Relaxed surfaces of SrSe2Pb2Te (P-3m1)

Miller indices refer to the conventional cell with roughly a = 4.4 Å, c = 10.8 Å. A slab's termination, or an adsorbate's site, needn't be the most stable one. Unless it was free, the lattice is the bulk crystal's, which may come from another functional.

A (01-12) slab (10 Pb, 10 Se, 5 Sr and 5 Te atoms), relaxed in r2SCAN+rVV10:
30
Lattice="4.4522 0 0 0 13.3861 0 0 0 28.1545" pbc="T T F"
Te 0 4.482 7.695
Pb 2.226 6.805 7.824
Se 0 9.047 7.819
Sr 2.226 11.19 7.888
Se 0 13.356 7.883
Pb 2.226 2.082 8.002
Pb 0 4.405 10.82
Pb 0 9.079 10.786
Se 2.226 2.181 10.901
Te 2.226 6.717 10.874
Se 2.226 11.213 10.944
Sr 0 13.384 10.955
Pb 2.226 11.24 13.995
Se 0 0.043 14.065
Sr 2.226 2.221 14.077
Se 0 4.4 14.09
Te 0 8.914 14.077
Pb 2.226 6.588 14.159
Sr 0 4.444 17.2
Se 2.226 6.616 17.211
Pb 0 0.037 17.335
Se 2.226 2.262 17.254
Te 2.226 11.111 17.28
Pb 0 8.749 17.368
Pb 2.226 2.36 20.152
Se 0 4.472 20.272
Sr 2.226 6.638 20.266
Se 0 8.781 20.335
Pb 2.226 11.023 20.33
Te 0 13.346 20.46

A (01-13) slab (20 Pb, 20 Se, 10 Sr and 10 Te atoms), relaxed in r2SCAN+rVV10 with the first 22 atoms held:
60
Lattice="8.9043 0 0 -2.2261 15.9223 0 0 0 28.6481" pbc="T T F"
Pb 0 14.438 11.929
Pb 4.452 14.438 11.929
Te 2.226 12.163 12.464
Te 6.678 12.163 12.464
Pb 0 9.888 12.999
Pb 4.452 9.888 12.999
Se 2.226 7.748 13.391
Se 6.678 7.748 13.391
Sr 0 5.602 13.789
Sr 4.452 5.602 13.789
Se 2.226 3.456 14.188
Se 6.678 3.456 14.188
Pb 0 1.317 14.579
Pb 4.452 1.317 14.579
Te 0 14.964 15.114
Te 4.452 14.964 15.114
Pb 2.226 12.689 15.649
Pb 6.678 12.689 15.649
Se 0 10.549 16.04
Se 4.452 10.549 16.04
Sr 2.226 8.403 16.439
Sr 6.678 8.403 16.439
Pb 0.006 3.872 7.928
Se 2.086 2.063 8.176
Se 6.814 2.081 8.177
Sr 4.459 0.127 8.613
Sr 6.667 15.855 8.662
Se 0.065 13.82 9.032
Se 4.375 13.829 9.044
Pb 2.207 11.727 9.444
Pb 6.746 11.612 9.472
Te -0.005 9.366 9.833
Te 4.464 9.367 9.825
Pb 2.336 7.142 10.53
Pb 6.603 7.186 10.518
Se 0.006 4.919 10.7
Se 4.439 5.055 10.826
Sr 2.253 2.837 11.138
Sr 6.649 2.847 11.138
Se 0.003 0.619 11.616
Se 4.453 0.654 11.611
Se 0 6.286 16.867
Se 4.458 6.272 16.874
Pb 2.169 4.036 17.376
Pb 6.731 4.043 17.375
Te 0.004 1.786 17.796
Te 4.45 1.806 17.798
Pb -0.064 15.394 18.137
Pb 4.491 15.366 18.144
Se 2.246 13.295 18.574
Se 6.658 13.288 18.578
Sr 4.44 11.129 19.001
Sr 0.01 11.19 18.99
Se 2.178 9.08 19.423
Se 6.728 9.091 19.422
Pb 4.454 6.793 19.741
Pb -0.005 7.099 19.67
Te 2.189 4.694 20.439
Te 6.706 4.687 20.44
Pb 4.444 2.806 20.707

A (01-11) slab (16 Pb, 16 Se, 8 Sr and 8 Te atoms), relaxed in r2SCAN+rVV10 with the first 22 atoms held:
48
Lattice="8.9043 0 0 -2.2261 11.6012 0 0 0 29.9461" pbc="T T F"
Te 0 7.723 11.9
Te 4.452 7.723 11.9
Pb 2.226 9.991 12.463
Pb 6.678 9.991 12.463
Se 2.226 0.472 13.092
Se 6.678 0.472 13.092
Sr 0 2.563 13.718
Sr 4.452 2.563 13.718
Se 2.226 4.654 14.344
Se 6.678 4.654 14.344
Pb 0 6.736 14.973
Pb 4.452 6.736 14.973
Te 2.226 9.004 15.536
Te 6.678 9.004 15.536
Pb 0 11.273 16.1
Pb 4.452 11.273 16.1
Se 0 1.753 16.729
Se 4.452 1.753 16.729
Sr 2.226 3.844 17.355
Sr 6.678 3.844 17.355
Se 0 5.935 17.981
Se 4.452 5.935 17.981
Pb 0.011 4.506 7.925
Te 2.26 6.397 8.216
Te 6.648 6.383 8.217
Pb 0.005 8.467 8.934
Pb 4.475 8.839 9.043
Se 2.276 10.759 9.517
Se 6.628 10.798 9.53
Sr 2.264 1.168 10.146
Sr 6.643 1.236 10.152
Se 0.019 3.332 10.609
Se 4.435 3.313 10.722
Pb 2.317 5.413 11.192
Pb 6.584 5.419 11.195
Pb 2.181 8.037 18.681
Pb 6.701 8.023 18.674
Te 0.008 10.319 19.175
Te 4.441 10.267 19.268
Pb 4.375 1.014 19.561
Pb 0.03 1.073 19.588
Se 2.175 3.008 20.311
Se 6.741 3.004 20.31
Sr 4.467 5.011 20.852
Sr -0.013 5.176 20.906
Se 2.347 7.079 21.529
Se 6.558 7.104 21.529
Pb 4.439 8.825 22.025

A (0001) slab (4 Pb, 4 Se, 2 Sr and 2 Te atoms), relaxed in r2SCAN+rVV10 with the first 6 atoms held:
12
Lattice="4.4522 0 0 0 7.7114 0 0 0 26.3417" pbc="T T F"
Sr 0 0 11.219
Sr 2.226 3.856 11.219
Se 0 2.57 12.983
Se 2.226 6.426 12.983
Pb 2.226 1.285 14.738
Pb 0 5.141 14.738
Pb 2.226 6.629 8.076
Se 0 5.257 9.384
Se 2.226 1.198 9.507
Te 0 7.678 16.627
Te 2.226 3.936 16.789
Pb 0 2.423 18.176
